Relaxed surfaces of Zr5Zn3Cu16 (P-43m)

Miller indices refer to the conventional cell with roughly a = 7.0 Å. A slab's termination, or an adsorbate's site, needn't be the most stable one. Unless it was free, the lattice is the bulk crystal's, which may come from another functional.

A (100) slab (32 Cu, 6 Zn and 10 Zr atoms, net moment 6.4 μB), relaxed in r2SCAN:
48
Lattice="6.9545 0 0 0 6.9545 0 0 0 28.909" pbc="T T F"
Zn 3.477 0 7.939
Cu 0.975 0.732 8.376
Cu 2.728 2.528 8.407
Cu 4.226 4.426 8.407
Cu 5.979 6.223 8.376
Zr 5.257 1.899 9.232
Zr 1.698 5.056 9.232
Cu 0.873 2.601 10.052
Cu 6.082 4.354 10.052
Cu 2.634 0.922 10.184
Cu 4.321 6.032 10.184
Zr 0 0 10.859
Zn 3.477 3.477 11.056
Cu 6.077 2.625 11.836
Cu 0.878 4.329 11.836
Cu 4.365 0.872 11.865
Cu 2.59 6.082 11.865
Zr 1.727 1.734 12.754
Zr 5.228 5.22 12.754
Cu 6.098 0.89 13.582
Cu 4.356 2.608 13.578
Cu 2.598 4.347 13.578
Cu 0.856 6.064 13.582
Zn 3.477 0 14.445
Zn 0 3.477 14.464
Cu 0.89 0.856 15.327
Cu 2.608 2.598 15.331
Cu 4.347 4.356 15.331
Cu 6.064 6.098 15.327
Zr 5.22 1.727 16.155
Zr 1.734 5.228 16.155
Cu 0.872 2.59 17.044
Cu 6.082 4.365 17.044
Cu 2.625 0.878 17.073
Cu 4.329 6.077 17.073
Zn 3.477 3.477 17.853
Zr 0 0 18.05
Cu 6.032 2.634 18.725
Cu 0.922 4.321 18.725
Cu 4.354 0.873 18.857
Cu 2.601 6.082 18.857
Zr 1.899 1.698 19.677
Zr 5.056 5.257 19.677
Cu 6.223 0.975 20.533
Cu 4.426 2.728 20.502
Cu 2.528 4.226 20.502
Cu 0.732 5.979 20.533
Zn 0 3.477 20.97

A (100) slab (32 Cu, 6 Zn and 10 Zr atoms, net moment 5.8 μB), relaxed in r2SCAN with the first 18 atoms held:
48
Lattice="6.9545 0 0 0 6.9545 0 0 0 28.0506" pbc="T T F"
Cu 4.336 0.88 11.857
Cu 6.074 2.619 11.857
Cu 0.88 4.336 11.857
Cu 2.619 6.074 11.857
Zr 1.75 1.75 12.727
Zr 5.204 5.204 12.727
Cu 6.074 0.88 13.596
Cu 4.351 2.604 13.581
Cu 2.604 4.351 13.581
Cu 0.88 6.074 13.596
Zn 3.477 0 14.455
Zn 0 3.477 14.455
Cu 0.88 0.88 15.313
Cu 2.604 2.604 15.328
Cu 4.351 4.351 15.328
Cu 6.074 6.074 15.313
Zr 5.204 1.75 16.182
Zr 1.75 5.204 16.182
Zn 3.477 0 7.836
Zn 0 3.477 7.836
Cu 0.86 0.86 8.329
Cu 2.611 2.611 8.322
Cu 4.343 4.343 8.322
Cu 6.094 6.094 8.329
Zr 5.159 1.795 9.269
Zr 1.795 5.159 9.269
Cu 2.613 0.906 10.117
Cu 0.906 2.613 10.117
Cu 6.049 4.341 10.117
Cu 4.341 6.049 10.117
Zr 0 0 10.894
Zn 3.477 3.477 11.06
Cu 2.61 0.877 17.052
Cu 0.877 2.61 17.052
Cu 6.078 4.344 17.052
Cu 4.344 6.078 17.052
Zn 3.477 3.477 17.851
Zr 0 0 18.014
Cu 4.327 0.863 18.817
Cu 6.091 2.628 18.817
Cu 0.863 4.327 18.817
Cu 2.628 6.091 18.817
Zr 1.788 1.788 19.627
Zr 5.167 5.167 19.627
Cu 4.316 2.638 20.42
Cu 2.638 4.316 20.42
Cu 6.102 0.852 20.477
Cu 0.852 6.102 20.477

A (111) slab (48 Cu, 9 Zn and 15 Zr atoms, net moment 7.8 μB), relaxed in r2SCAN with the first 24 atoms held:
72
Lattice="9.8352 0 0 4.9176 8.5175 0 0 0 25.5586" pbc="T T F"
Cu 1.229 0.71 11.515
Cu 3.688 0.692 11.54
Cu 6.147 0.692 11.54
Cu 8.606 0.71 11.515
Cu 2.443 2.848 11.54
Cu 7.392 2.848 11.54
Cu 3.673 4.977 11.54
Cu 6.162 4.977 11.54
Cu 8.599 4.965 11.531
Cu 11.071 4.965 11.531
Cu 4.918 7.098 11.515
Cu 9.835 7.105 11.531
Zr 9.835 2.858 13.033
Zr 7.393 7.088 13.033
Zr 12.278 7.088 13.033
Zr 4.918 2.839 13.06
Cu 2.474 1.428 13.548
Cu 7.361 1.428 13.548
Cu 4.918 5.661 13.548
Cu 9.835 5.678 13.549
Zr 0 0 14.043
Zn 4.918 0 14.043
Zn 2.459 4.259 14.043
Zn 7.376 4.259 14.043
Cu 4.918 1.419 7.563
Cu 9.835 1.44 7.583
Cu 3.688 3.549 7.563
Cu 6.147 3.549 7.563
Cu 8.641 3.552 7.601
Cu 11.03 3.552 7.601
Cu 7.396 5.707 7.601
Cu 12.274 5.707 7.601
Cu 6.164 7.798 7.583
Cu 8.591 7.776 7.601
Cu 11.079 7.776 7.601
Cu 13.506 7.798 7.583
Zr 2.398 1.384 9.05
Zr 7.437 1.384 9.05
Zr 4.918 5.749 9.05
Zr 9.835 5.678 9.081
Cu 7.397 4.271 9.547
Cu 12.274 4.271 9.547
Cu 9.835 8.494 9.547
Cu 0 0 9.557
Zr 4.918 2.839 9.913
Zn 9.835 2.863 10.083
Zn 7.397 7.086 10.083
Zn 12.273 7.086 10.083
Cu 3.693 2.132 15.505
Cu 6.142 2.132 15.505
Cu 8.614 2.145 15.529
Cu 11.056 2.145 15.529
Cu 4.918 4.253 15.505
Cu 6.165 6.388 15.529
Cu 13.506 6.388 15.529
Cu 7.385 8.502 15.529
Cu 12.285 8.502 15.529
Cu 9.835 4.273 15.573
Cu 8.618 6.381 15.573
Cu 11.052 6.381 15.573
Zr 4.918 0.01 16.994
Zr 2.468 4.254 16.994
Zr 7.367 4.254 16.994
Zr 0 0 17.119
Cu 4.918 2.839 17.559
Cu 9.835 2.823 17.602
Cu 7.363 7.106 17.602
Cu 12.308 7.106 17.602
Zn 2.477 1.43 17.701
Zn 7.358 1.43 17.701
Zn 4.918 5.657 17.701
Zr 9.835 5.678 18.206

A (110) slab (48 Cu, 9 Zn and 15 Zr atoms, net moment 8.1 μB), relaxed in r2SCAN with the first 24 atoms held:
72
Lattice="6.9545 0 0 0 9.8352 0 0 0 28.555" pbc="T T F"
Cu 6.074 1.229 12.449
Zn 3.477 2.459 12.434
Cu 6.074 3.688 12.419
Zr 1.75 4.918 12.418
Cu 6.074 6.147 12.419
Zn 3.477 7.376 12.434
Cu 6.074 8.606 12.449
Zr 1.75 0 12.45
Cu 4.336 4.918 13.648
Cu 4.351 0 13.657
Cu 0.88 2.443 13.663
Cu 0.88 7.392 13.663
Zn 0 0 14.893
Cu 2.604 1.236 14.893
Zr 5.204 2.442 14.893
Cu 2.619 3.673 14.893
Zr 0 4.918 14.893
Cu 2.619 6.162 14.893
Zr 5.204 7.393 14.893
Cu 2.604 8.599 14.893
Cu 4.351 0 16.128
Cu 0.88 2.443 16.122
Cu 4.336 4.918 16.137
Cu 0.88 7.392 16.122
Zr 1.809 0 7.582
Cu 5.991 1.268 7.582
Cu 5.991 8.568 7.582
Cu 6.059 3.704 7.702
Zr 1.689 4.918 7.738
Cu 6.059 6.131 7.702
Zn 3.448 2.485 7.806
Zn 3.448 7.35 7.806
Cu 0.967 2.429 8.549
Cu 0.967 7.406 8.549
Cu 4.229 4.918 8.631
Cu 4.272 0 8.684
Zr 6.948 0 9.849
Cu 2.602 1.233 10.009
Zr 5.208 2.492 10.008
Cu 2.57 3.689 10.027
Cu 2.57 6.147 10.027
Zr 5.208 7.343 10.008
Cu 2.602 8.602 10.009
Zn 0.004 4.918 10.076
Cu 4.358 0 11.206
Cu 0.851 2.46 11.156
Cu 4.361 4.918 11.191
Cu 0.851 7.376 11.156
Zn 3.447 2.458 17.302
Zn 3.447 7.377 17.302
Zr 1.71 0 17.393
Cu 6.087 1.213 17.376
Cu 6.07 3.685 17.351
Zr 1.714 4.918 17.362
Cu 6.07 6.15 17.351
Cu 6.087 8.623 17.376
Cu 4.292 4.918 18.512
Cu 4.307 0 18.557
Cu 0.891 2.46 18.579
Cu 0.891 7.375 18.579
Zr 5.19 2.476 19.681
Zr 5.19 7.36 19.681
Cu 2.603 1.262 19.842
Cu 2.619 3.696 19.846
Zn 0.019 4.918 19.776
Cu 2.619 6.139 19.846
Cu 2.603 8.573 19.842
Zr 0.122 0 20.138
Cu 0.679 2.652 20.942
Cu 4.617 4.918 20.871
Cu 0.679 7.183 20.942
Cu 4.465 0 20.951

A (211) slab (64 Cu, 12 Zn and 20 Zr atoms, net moment 8.2 μB), relaxed in r2SCAN with the first 36 atoms held:
96
Lattice="9.8352 0 0 0 12.0456 0 0 0 25.6735" pbc="T T F"
Cu 3.688 1.512 11.049
Cu 6.147 1.512 11.049
Cu 1.229 1.487 11.067
Cu 8.606 1.487 11.067
Cu 2.474 3.519 11.785
Cu 7.361 3.519 11.785
Zn 2.459 8.03 11.776
Zn 7.376 8.03 11.776
Cu 0 9.534 11.784
Cu 4.918 9.517 11.776
Zr 2.442 11.035 11.767
Zr 7.393 11.035 11.767
Cu 1.245 5.527 12.495
Cu 3.682 5.518 12.483
Cu 6.153 5.518 12.483
Cu 8.59 5.527 12.495
Zn 0 0 13.196
Zr 4.918 0 13.196
Cu 2.443 1.512 13.205
Cu 7.392 1.512 13.205
Zr 0 3.005 13.215
Zr 4.918 3.031 13.196
Cu 0 7.535 13.178
Cu 4.918 7.536 13.196
Cu 1.229 9.542 13.888
Cu 3.688 9.517 13.906
Cu 6.147 9.517 13.906
Cu 8.606 9.542 13.888
Zn 2.459 4.015 14.616
Zn 7.376 4.015 14.616
Cu 0 5.502 14.616
Cu 4.918 5.518 14.623
Zr 2.475 7.02 14.606
Zr 7.36 7.02 14.606
Cu 2.443 11.55 14.625
Cu 7.392 11.55 14.625
Zr 4.918 8.008 7.414
Cu 2.483 9.715 7.576
Cu 7.353 9.715 7.576
Cu 0 3.485 7.654
Zr 4.918 10.94 7.725
Cu 4.918 3.516 7.791
Zn 0 8.068 7.821
Zr 0 10.958 7.778
Cu 1.215 5.547 8.218
Cu 3.706 5.519 8.241
Cu 6.129 5.519 8.241
Cu 8.62 5.547 8.218
Cu 0 1.397 8.847
Cu 4.918 1.386 8.848
Cu 2.462 7.543 8.853
Cu 7.373 7.543 8.853
Zr 2.54 2.941 8.956
Zr 7.295 2.941 8.956
Zn 2.436 12.003 8.975
Zn 7.399 12.003 8.975
Cu 1.255 9.509 9.7
Cu 3.677 9.485 9.686
Cu 6.159 9.485 9.686
Cu 8.58 9.509 9.7
Zr 0 4.009 10.211
Zr 4.918 7.039 10.282
Zn 4.918 4.037 10.444
Cu 2.476 5.521 10.355
Cu 7.359 5.521 10.355
Zr 0 7.04 10.435
Cu 0 11.548 10.401
Cu 4.918 11.547 10.366
Cu 1.225 1.537 15.288
Cu 3.682 1.548 15.31
Cu 6.153 1.548 15.31
Cu 8.61 1.537 15.288
Cu 2.424 9.551 16.009
Cu 7.412 9.551 16.009
Zr 0 11.099 15.987
Zr 4.918 11.091 16.005
Cu 0 3.516 16.139
Cu 4.918 3.522 16.135
Zn 4.918 8.055 16.057
Zr 0 7.938 16.421
Cu 1.292 5.494 16.676
Cu 3.686 5.501 16.725
Cu 6.149 5.501 16.725
Cu 8.543 5.494 16.676
Zn 2.47 0.074 17.278
Zn 7.365 0.074 17.278
Zr 2.444 2.946 17.26
Zr 7.391 2.946 17.26
Cu 2.603 7.567 17.343
Cu 7.232 7.567 17.343
Cu 4.918 1.4 17.448
Cu 0 1.352 17.451
Cu 3.714 9.754 17.985
Cu 6.122 9.754 17.985
Cu 1.219 9.866 18.069
Cu 8.616 9.866 18.069

A (210) slab (64 Cu, 12 Zn and 20 Zr atoms, net moment 11.6 μB), relaxed in r2SCAN with the first 38 atoms held:
96
Lattice="6.9545 0 0 0 15.5507 0 0 0 28.2472" pbc="T T F"
Zr 0 6.22 11.791
Zn 3.477 13.996 11.791
Cu 0.88 3.484 12.175
Cu 2.619 7.401 12.185
Cu 4.351 11.276 12.174
Cu 6.074 15.167 12.165
Zr 1.75 0.783 12.553
Zr 5.204 8.568 12.574
Cu 6.074 1.949 12.943
Cu 4.336 5.827 12.972
Cu 2.604 9.713 12.955
Cu 0.88 13.592 12.952
Zn 3.477 3.11 13.346
Zn 0 10.886 13.346
Cu 4.336 0.394 13.72
Cu 6.074 4.272 13.749
Cu 0.88 8.179 13.74
Cu 2.604 12.058 13.737
Zr 1.75 5.438 14.139
Zr 5.204 13.203 14.118
Cu 0.88 2.736 14.517
Cu 6.074 6.604 14.527
Cu 4.351 10.495 14.518
Cu 2.619 14.37 14.508
Zr 0 0 14.901
Zn 3.477 7.775 14.901
Cu 2.619 1.181 15.295
Cu 4.351 5.056 15.284
Cu 6.074 8.946 15.275
Cu 0.88 12.815 15.285
Zr 5.204 2.348 15.684
Zr 1.75 10.113 15.663
Cu 2.604 3.493 16.065
Cu 0.88 7.372 16.063
Cu 6.074 11.279 16.053
Cu 4.336 15.157 16.082
Zn 0 4.665 16.456
Zn 3.477 12.441 16.456
Cu 4.443 12.798 7.607
Cu 2.689 8.99 7.799
Zr 5.129 10.096 8.157
Cu 4.234 7.285 8.369
Cu 2.586 11.286 8.393
Zr 0.073 12.543 8.448
Cu 0.694 15.319 8.432
Zn 3.52 4.709 9.025
Cu 0.773 9.786 8.973
Cu 2.598 13.678 9.04
Cu 5.997 5.734 9.146
Cu 4.587 2.075 9.176
Zr 1.691 7.057 9.467
Zr 5.189 14.819 9.555
Cu 2.628 0.421 9.805
Cu 0.854 4.296 9.809
Cu 6.071 8.146 9.796
Cu 4.323 12.12 9.911
Zn 0.059 1.569 10.258
Zn 3.432 9.328 10.38
Cu 2.596 2.734 10.526
Cu 6.07 10.511 10.649
Cu 0.889 14.411 10.623
Cu 4.318 6.633 10.662
Zr 1.686 11.688 10.991
Zr 5.236 3.808 11.065
Cu 4.312 1.157 11.43
Cu 2.598 5.025 11.443
Cu 0.874 8.963 11.378
Cu 6.092 12.837 11.381
Cu 0.864 1.972 16.834
Cu 2.588 5.829 16.81
Cu 4.338 9.757 16.844
Cu 6.031 13.603 16.81
Zr 5.22 6.972 17.183
Zr 1.82 14.809 17.234
Cu 2.601 8.18 17.566
Cu 0.874 12.072 17.589
Cu 6.083 0.39 17.708
Cu 4.281 4.188 17.722
Zn 3.525 1.562 17.926
Zr 6.944 9.334 18.136
Cu 6.098 2.725 18.386
Cu 0.963 6.56 18.548
Cu 2.601 10.555 18.453
Cu 4.347 14.402 18.45
Zr 1.736 3.891 18.633
Zr 5.108 11.733 18.746
Cu 6.083 5.062 19
Cu 1.092 1.086 19.063
Cu 2.541 12.938 19.109
Cu 4.302 8.951 19.188
Zn 0.008 14.022 19.22
Zn 3.468 6.251 19.268
Cu 5.977 7.34 19.843
Cu 0.738 11.415 19.898
Zr 1.851 8.525 20.181
Cu 6.157 9.694 20.585
